Relaxed structures: C2/m NbAs2(10-1) on I4/mcm Ba3TiS5(001)

5 cells of NbAs2(10-1) on 2 of Ba3TiS5(001), with [101] along [100]; the film is strained by −1.0% and −3.8% in the plane and +1.7% along its normal. The learned potential PET-MAD placed the film on the substrate, for up to three pairs of terminations. DFT then relaxed up to 6 Å on each side of the interface, with the rest of the substrate held and the rest of the film rigid, and the same atoms of each slab alone.

The interface (80 As, 36 Ba, 40 Nb, 60 S and 12 Ti atoms), relaxed in r2SCAN+rVV10:
228
Lattice="8.4275 0 0 0 16.8549 0 0 0 50.4" pbc="T T F"
S 3.976 4.101 6.772
S 3.976 12.528 6.772
Ba 3.47 6.873 7.048
Ba 3.47 15.301 7.048
Ba 1.348 3.05 7.16
Ba 1.348 11.477 7.16
S 2.66 0.915 8.912
S 2.66 9.343 8.912
S 1.265 5.568 8.953
S 1.265 13.995 8.953
S 7.304 2.8 9.099
S 7.304 11.228 9.099
S 5.559 7.115 9.162
S 5.559 15.542 9.162
Ti 0.041 4.239 10.339
Ti 4.16 8.4 10.345
Ti 0.041 12.666 10.339
Ti 4.16 16.828 10.345
Ba 4.325 4.189 10.363
Ba 4.325 12.616 10.363
Ba 8.389 0.002 10.651
Ba 8.389 8.429 10.651
S 5.363 1.309 11.704
S 1.359 3.022 11.706
S 5.363 9.736 11.704
S 1.359 11.449 11.706
S 7.19 5.414 11.775
S 2.994 7.146 11.786
S 7.19 13.841 11.775
S 2.994 15.573 11.786
S 0 0 13.84
Ba 2.854 1.36 13.84
Ba 7.067 2.854 13.84
S 4.214 4.214 13.84
Ba 1.36 5.574 13.84
Ba 5.574 7.067 13.84
S 0 8.428 13.84
Ba 2.854 9.787 13.84
Ba 7.067 11.281 13.84
S 4.214 12.641 13.84
Ba 1.36 14.001 13.84
Ba 5.574 15.495 13.84
S 5.47 1.257 15.947
S 1.257 2.957 15.947
S 7.171 5.47 15.947
S 2.957 7.171 15.947
S 5.47 9.684 15.947
S 1.257 11.385 15.947
S 7.171 13.898 15.947
S 2.957 15.598 15.947
Ba 0 0 17.307
Ti 4.214 0 17.307
Ti 0 4.214 17.307
Ba 4.214 4.214 17.307
Ba 0 8.427 17.307
Ti 4.214 8.427 17.307
Ti 0 12.641 17.307
Ba 4.214 12.641 17.307
S 2.957 1.257 18.666
S 7.171 2.957 18.666
S 1.257 5.47 18.666
S 5.47 7.171 18.666
S 2.957 9.684 18.666
S 7.171 11.385 18.666
S 1.257 13.898 18.666
S 5.47 15.598 18.666
S 0 0 20.774
Ba 5.574 1.36 20.774
Ba 1.36 2.854 20.774
S 4.214 4.214 20.774
Ba 7.067 5.574 20.774
Ba 2.854 7.067 20.774
S 0 8.427 20.774
Ba 5.574 9.787 20.774
Ba 1.36 11.281 20.774
S 4.214 12.641 20.774
Ba 7.067 14.001 20.774
Ba 2.854 15.495 20.774
S 2.978 1.265 22.804
S 1.28 5.406 22.83
S 2.95 9.654 22.841
S 7.219 2.934 22.868
S 5.392 7.147 22.882
S 7.2 11.402 22.886
S 1.292 13.862 22.858
S 5.413 15.625 22.938
Ba 4.269 4.161 23.965
Ba 8.348 8.391 23.974
Ba 8.386 16.822 23.967
Ba 4.308 12.575 24.12
Ti 4.16 0.081 24.312
Ti 0.064 4.168 24.264
Ti 4.13 8.396 24.293
Ti 0.045 12.647 24.289
S 7.252 5.552 25.469
S 5.39 9.721 25.527
S 7.285 14.051 25.529
S 5.322 1.468 25.595
S 1.46 2.953 25.628
S 2.658 7.265 25.642
S 1.417 11.428 25.629
S 2.663 15.869 25.647
Ba 1.256 13.947 27.523
Ba 1.116 5.32 27.55
Ba 3.006 9.658 27.642
Ba 3.038 1.226 27.786
S 4.112 12.625 27.919
As 6.319 6.179 29.181
S 3.96 6.186 29.506
As 5.355 2.792 29.713
As 5.317 16.303 29.717
As 5.389 9.54 29.751
As 5.279 12.916 29.807
As 0.536 16.248 30.022
As 0.587 2.817 30.137
As 0.575 9.562 30.253
As 0.507 6.22 30.442
As 0.507 12.855 30.365
Nb 7.092 1.117 30.875
Nb 7.064 11.205 30.943
Nb 7.14 4.423 30.954
Nb 7.121 7.93 30.985
Nb 7.078 14.618 30.952
Nb 4.189 4.474 31.438
Nb 4.195 7.853 31.469
Nb 4.172 11.212 31.53
Nb 4.178 14.623 31.498
Nb 4.237 1.125 31.551
As 2.183 16.326 31.874
As 2.243 2.796 31.956
As 2.244 9.511 32.01
As 2.239 12.918 32.023
As 2.265 6.162 32.105
As 5.902 2.786 32.694
As 5.867 6.165 32.65
As 5.864 9.56 32.725
As 5.859 12.916 32.694
As 5.907 16.294 32.689
As 8.196 1.12 33.394
As 8.234 4.487 33.416
As 8.227 7.852 33.431
As 8.2 11.221 33.413
As 8.215 14.601 33.4
As 3.421 4.474 34.018
As 3.421 7.847 34.036
As 3.415 14.615 34.045
As 3.413 1.124 34.062
As 3.41 11.219 34.068
Nb 1.492 2.796 34.588
Nb 1.5 6.164 34.63
Nb 1.494 9.535 34.603
Nb 1.495 12.915 34.6
Nb 1.493 16.289 34.567
Nb 7.035 2.799 35.169
Nb 7.035 6.17 35.169
Nb 7.035 9.54 35.169
Nb 7.035 12.912 35.169
Nb 7.035 16.282 35.169
As 5.105 1.127 35.734
As 5.105 4.498 35.734
As 5.105 7.869 35.734
As 5.105 11.239 35.734
As 5.105 14.611 35.734
As 0.305 1.112 36.375
As 0.305 4.483 36.375
As 0.305 7.854 36.375
As 0.305 11.225 36.375
As 0.305 14.596 36.375
As 2.63 2.791 37.09
As 2.63 6.162 37.09
As 2.63 9.533 37.09
As 2.63 12.904 37.09
As 2.63 16.275 37.09
As 6.257 2.783 37.727
As 6.257 6.154 37.727
As 6.257 9.524 37.727
As 6.257 12.895 37.727
As 6.257 16.266 37.727
Nb 4.326 1.105 38.292
Nb 4.326 4.476 38.292
Nb 4.326 7.847 38.292
Nb 4.326 11.218 38.292
Nb 4.326 14.589 38.292
Nb 1.433 1.105 38.877
Nb 1.433 4.476 38.877
Nb 1.433 7.847 38.877
Nb 1.433 11.218 38.877
Nb 1.433 14.589 38.877
As 7.932 2.793 39.414
As 7.932 6.164 39.414
As 7.932 9.535 39.414
As 7.932 12.906 39.414
As 7.932 16.277 39.414
As 3.12 2.792 40.056
As 3.12 6.163 40.056
As 3.12 9.534 40.056
As 3.12 12.905 40.056
As 3.12 16.276 40.056
As 5.43 1.106 40.735
As 5.43 4.477 40.735
As 5.43 7.847 40.735
As 5.43 11.219 40.735
As 5.43 14.589 40.735
As 0.695 1.105 41.518
As 0.695 4.476 41.518
As 0.695 7.847 41.518
As 0.695 11.217 41.518
As 0.695 14.588 41.518
Nb 7.111 2.792 41.932
Nb 7.111 6.163 41.932
Nb 7.111 9.534 41.932
Nb 7.111 12.905 41.932
Nb 7.111 16.276 41.932
Nb 4.224 2.79 42.495
Nb 4.224 6.161 42.495
Nb 4.224 9.532 42.495
Nb 4.224 12.903 42.495
Nb 4.224 16.274 42.495
As 2.352 1.106 43.25
As 2.352 4.477 43.25
As 2.352 7.848 43.25
As 2.352 11.219 43.25
As 2.352 14.59 43.25
As 5.973 1.105 43.666
As 5.973 4.476 43.666
As 5.973 7.847 43.666
As 5.973 11.219 43.666
As 5.973 14.589 43.666

The strained slab of C2/m NbAs2(10-1) alone (80 As and 40 Nb atoms), relaxed in r2SCAN+rVV10:
120
Lattice="8.4275 0 0 0 16.8549 0 0 0 26.88" pbc="T T F"
As 5.268 2.772 6.47
As 5.268 6.143 6.47
As 5.268 9.514 6.47
As 5.268 12.885 6.47
As 5.268 16.256 6.47
As 0.466 2.772 6.99
As 0.466 6.143 6.99
As 0.466 9.514 6.99
As 0.466 12.885 6.99
As 0.466 16.256 6.99
Nb 7.03 1.087 7.664
Nb 7.03 4.458 7.664
Nb 7.03 7.829 7.664
Nb 7.03 11.2 7.664
Nb 7.03 14.571 7.664
Nb 4.143 1.087 8.22
Nb 4.143 4.458 8.22
Nb 4.143 7.829 8.22
Nb 4.143 11.2 8.22
Nb 4.143 14.571 8.22
As 2.166 2.772 8.683
As 2.166 6.143 8.683
As 2.166 9.514 8.683
As 2.166 12.885 8.683
As 2.166 16.256 8.683
As 5.833 2.772 9.411
As 5.833 6.143 9.411
As 5.833 9.514 9.411
As 5.833 12.885 9.411
As 5.833 16.256 9.411
As 8.168 1.086 10.116
As 8.168 4.457 10.116
As 8.168 7.828 10.116
As 8.168 11.199 10.116
As 8.168 14.57 10.116
As 3.378 1.086 10.764
As 3.378 4.457 10.764
As 3.378 7.828 10.764
As 3.378 11.199 10.764
As 3.378 14.57 10.764
Nb 1.46 2.771 11.3
Nb 1.46 6.142 11.3
Nb 1.46 9.513 11.3
Nb 1.46 12.884 11.3
Nb 1.46 16.255 11.3
Nb 7.001 2.772 11.878
Nb 7.001 6.143 11.878
Nb 7.001 9.514 11.878
Nb 7.001 12.885 11.878
Nb 7.001 16.256 11.878
As 5.07 1.1 12.444
As 5.07 4.471 12.444
As 5.07 7.842 12.444
As 5.07 11.213 12.444
As 5.07 14.584 12.444
As 0.271 1.085 13.084
As 0.271 4.456 13.084
As 0.271 7.827 13.084
As 0.271 11.198 13.084
As 0.271 14.569 13.084
As 2.595 2.764 13.8
As 2.595 6.135 13.8
As 2.595 9.506 13.8
As 2.595 12.877 13.8
As 2.595 16.248 13.8
As 6.223 2.756 14.436
As 6.223 6.127 14.436
As 6.223 9.498 14.436
As 6.223 12.869 14.436
As 6.223 16.24 14.436
Nb 4.292 1.079 15.001
Nb 4.292 4.449 15.001
Nb 4.292 7.821 15.001
Nb 4.292 11.191 15.001
Nb 4.292 14.562 15.001
Nb 1.399 1.079 15.586
Nb 1.399 4.45 15.586
Nb 1.399 7.821 15.586
Nb 1.399 11.192 15.586
Nb 1.399 14.563 15.586
As 7.897 2.767 16.123
As 7.897 6.138 16.123
As 7.897 9.509 16.123
As 7.897 12.88 16.123
As 7.897 16.251 16.123
As 3.086 2.765 16.766
As 3.086 6.136 16.766
As 3.086 9.507 16.766
As 3.086 12.878 16.766
As 3.086 16.249 16.766
As 5.396 1.079 17.444
As 5.396 4.45 17.444
As 5.396 7.821 17.444
As 5.396 11.192 17.444
As 5.396 14.563 17.444
As 0.661 1.078 18.228
As 0.661 4.449 18.228
As 0.661 7.82 18.228
As 0.661 11.191 18.228
As 0.661 14.562 18.228
Nb 7.076 2.765 18.641
Nb 7.076 6.136 18.641
Nb 7.076 9.507 18.641
Nb 7.076 12.878 18.641
Nb 7.076 16.249 18.641
Nb 4.189 2.764 19.205
Nb 4.189 6.135 19.205
Nb 4.189 9.505 19.205
Nb 4.189 12.876 19.205
Nb 4.189 16.247 19.205
As 2.318 1.08 19.959
As 2.318 4.451 19.959
As 2.318 7.822 19.959
As 2.318 11.192 19.959
As 2.318 14.563 19.959
As 5.939 1.079 20.375
As 5.939 4.45 20.375
As 5.939 7.821 20.375
As 5.939 11.192 20.375
As 5.939 14.563 20.375
